Relaxed structures from a DFT study of one Ag atom on free-standing monolayer 1T-TiS2 with one S vacancy in the upper face

They can include metastable forms and reference structures, such as a clean host or a free molecule. Learned potentials proposed many of the starting structures, and made any amorphous part.

A slab (AgS31Ti16), relaxed in r2SCAN+rVV10:
48
Lattice="13.645 0 0 -6.8225 11.8169 0 0 0 17" pbc="T T F"
S 0.004 1.964 6.959
S 3.523 2.027 6.975
S 10.122 2.034 6.966
S -1.729 4.929 7.031
S 1.735 4.926 7.035
S 6.828 7.752 6.975
S -3.417 7.854 7.039
S 0.001 7.878 7.016
S 3.424 7.851 7.035
S -5.114 10.83 6.962
S -1.688 10.849 7.039
S 1.689 10.85 7.03
S 5.123 10.831 6.959
S 6.824 1.986 7.099
S 5.133 4.914 7.103
S 8.514 4.914 7.099
Ti 1.84 1.064 8.187
Ti 11.799 1.065 8.17
Ti 6.821 9.69 8.187
Ti -0.009 3.962 8.395
Ti -1.701 6.904 8.435
Ti 1.681 6.907 8.42
Ti -3.403 9.843 8.413
Ti -0.007 9.838 8.435
Ti 3.387 9.844 8.394
Ti 5.15 0.972 8.501
Ti 8.496 0.973 8.494
Ti 3.417 3.974 8.503
Ti 10.228 3.972 8.494
Ti 5.088 6.871 8.503
Ti 8.556 6.87 8.501
Ti 6.829 3.936 8.561
S 3.306 0.013 9.795
S 10.332 0.013 9.783
S 1.659 2.865 9.783
S 11.977 2.863 9.783
S -0.004 5.894 9.836
S -1.725 8.874 9.846
S 1.716 8.873 9.836
S 5.171 8.947 9.783
S 8.464 8.947 9.794
S 5.089 2.944 9.913
S 8.544 2.945 9.917
S -3.396 5.924 9.898
S 3.385 5.923 9.892
S 6.818 5.938 9.913
S -0.006 11.796 9.898
Ag 13.63 0.009 10.041

A slab (AgS31Ti16, net moment 1 μB), relaxed in r2SCAN+rVV10:
48
Lattice="13.645 0 0 -6.8225 11.8169 0 0 0 17" pbc="T T F"
Ag 6.825 9.871 6.281
S 3.558 2.054 7.718
S 10.083 2.053 7.713
S 6.82 7.704 7.731
S 6.819 1.99 7.84
S -1.715 4.942 7.827
S 1.712 4.942 7.829
S 5.133 4.918 7.83
S 8.505 4.918 7.827
S -0.001 7.883 7.842
S -0.003 1.917 7.867
S -3.406 7.88 7.853
S 3.405 7.881 7.852
S -1.696 10.827 7.86
S 1.692 10.827 7.859
S -5.144 10.861 7.921
S 5.14 10.861 7.918
Ti 1.99 1.185 9.027
Ti 11.651 1.188 9.024
Ti 6.822 9.488 9.129
Ti -0.002 3.918 9.216
Ti -1.686 6.875 9.238
Ti 1.676 6.88 9.234
Ti 5.207 0.989 9.288
Ti 8.434 0.989 9.283
Ti 6.823 3.94 9.307
Ti 3.462 4.029 9.266
Ti 10.179 4.03 9.262
Ti 5.039 6.809 9.292
Ti 8.601 6.805 9.292
Ti -3.366 9.825 9.289
Ti 0 9.849 9.255
Ti 3.367 9.827 9.286
S 3.333 0.045 10.597
S 10.307 0.045 10.594
S 1.702 2.903 10.6
S 11.937 2.903 10.598
S -0.001 5.887 10.648
S 5.153 8.882 10.647
S 8.486 8.881 10.647
S 5.115 2.962 10.685
S 8.524 2.962 10.683
S -3.365 5.918 10.711
S 3.362 5.919 10.71
S 6.82 5.913 10.671
S -1.707 8.859 10.676
S 1.704 8.859 10.674
S 0 11.789 10.719

A slab (AgS31Ti16, net moment 1 μB), relaxed in r2SCAN+rVV10:
48
Lattice="13.645 0 0 -6.8225 11.8169 0 0 0 17" pbc="T T F"
Ag 13.641 0.002 6.257
S 3.559 2.058 7.748
S 10.081 2.057 7.748
S 6.821 7.706 7.749
S -0.002 1.953 7.908
S 6.819 1.996 7.865
S -1.712 4.942 7.872
S 1.71 4.94 7.873
S 5.135 4.913 7.868
S 8.504 4.913 7.866
S -3.401 7.867 7.876
S -0.002 7.879 7.871
S 3.4 7.866 7.874
S -5.132 10.84 7.906
S -1.691 10.829 7.876
S 1.686 10.829 7.873
S 5.13 10.842 7.908
Ti 2.012 1.161 9.06
Ti 11.627 1.165 9.061
Ti 6.823 9.493 9.061
Ti 5.215 0.988 9.315
Ti 8.425 0.989 9.311
Ti 6.824 3.938 9.344
Ti -0.005 3.996 9.298
Ti 3.461 4.024 9.314
Ti 10.181 4.026 9.31
Ti 5.069 6.808 9.315
Ti 8.576 6.805 9.315
Ti -1.707 6.895 9.264
Ti 1.699 6.896 9.254
Ti -3.364 9.819 9.304
Ti 3.358 9.822 9.298
Ti -0.002 9.851 9.265
S 3.345 0.033 10.629
S 10.292 0.032 10.627
S 1.7 2.886 10.624
S 11.941 2.888 10.627
S 5.172 8.901 10.625
S 8.467 8.902 10.629
S 5.115 2.957 10.72
S 8.524 2.957 10.72
S -3.377 5.93 10.743
S -0.001 5.907 10.695
S 3.376 5.928 10.739
S 6.82 5.908 10.721
S -1.711 8.866 10.7
S 1.706 8.864 10.695
S -0.003 11.777 10.743

A slab (AgS31Ti16, net moment 1 μB), relaxed in r2SCAN+rVV10:
48
Lattice="13.645 0 0 -6.8225 11.8169 0 0 0 17" pbc="T T F"
Ag 1.69 0.978 6.28
S 3.564 2.059 7.729
S 10.086 2.057 7.714
S 6.823 7.709 7.716
S 6.817 1.992 7.83
S 5.131 4.913 7.832
S 8.507 4.914 7.84
S -0.005 7.877 7.841
S 3.401 7.863 7.828
S 1.684 10.832 7.827
S -0.012 1.937 7.914
S -1.708 4.942 7.859
S 1.7 4.929 7.851
S -3.399 7.87 7.86
S -5.153 10.841 7.915
S -1.705 10.826 7.853
S 5.161 10.859 7.862
Ti 11.623 1.134 9.02
Ti 6.793 9.504 9.021
Ti 2.017 1.164 9.125
Ti 1.704 6.927 9.231
Ti 0.027 9.837 9.236
Ti 3.431 9.863 9.217
Ti 5.228 0.964 9.293
Ti 8.42 0.987 9.264
Ti 6.821 3.939 9.311
Ti -0.006 3.992 9.285
Ti 3.445 4.048 9.292
Ti 10.182 4.02 9.285
Ti 5.064 6.805 9.265
Ti 8.57 6.812 9.287
Ti -1.709 6.893 9.258
Ti -3.369 9.819 9.29
S 3.372 0.026 10.646
S 10.278 0.028 10.596
S 1.707 2.912 10.643
S 11.939 2.867 10.593
S 1.723 8.874 10.648
S 5.161 8.891 10.596
S 8.449 8.909 10.596
S 5.111 2.954 10.672
S 8.521 2.953 10.685
S -3.384 5.925 10.72
S 0.003 5.912 10.674
S 3.378 5.946 10.709
S 6.815 5.906 10.686
S -1.703 8.866 10.676
S 0.014 11.77 10.711

A slab (S31Ti16), relaxed in r2SCAN+rVV10:
47
Lattice="13.645 0 0 -6.8225 11.8169 0 0 0 17" pbc="T T F"
S 3.545 2.055 7.005
S 10.091 2.052 7.003
S 6.815 7.719 7.005
S 6.815 1.999 7.136
S -1.716 4.937 7.123
S 1.717 4.93 7.131
S 8.498 4.915 7.137
S -3.401 7.86 7.129
S -0.003 7.88 7.119
S 3.412 7.865 7.132
S -1.686 10.832 7.129
S 1.689 10.835 7.123
S -5.15 10.851 7.126
S -0.004 1.906 7.161
S 5.119 4.923 7.153
S 5.171 10.868 7.161
Ti 1.977 1.122 8.273
Ti 11.654 1.149 8.298
Ti 6.842 9.543 8.273
Ti -0.021 3.927 8.496
Ti -1.698 6.899 8.544
Ti 1.672 6.914 8.506
Ti -3.414 9.849 8.511
Ti 0 9.838 8.544
Ti 3.413 9.874 8.495
Ti 5.203 0.969 8.567
Ti 8.435 0.986 8.561
Ti 6.822 3.938 8.623
Ti 3.432 4.007 8.581
Ti 10.189 4.018 8.562
Ti 5.068 6.842 8.581
Ti 8.584 6.822 8.568
S 3.336 0.038 9.875
S 10.293 0.037 9.882
S 1.713 2.87 9.863
S 11.937 2.885 9.882
S 0.007 5.887 9.933
S -1.725 8.874 9.944
S 1.728 8.869 9.933
S 5.194 8.898 9.863
S 8.458 8.908 9.875
S 5.107 2.95 9.976
S 8.528 2.954 9.981
S -3.386 5.926 9.997
S 3.394 5.919 9.983
S 6.822 5.919 9.976
S -0.003 11.787 9.997
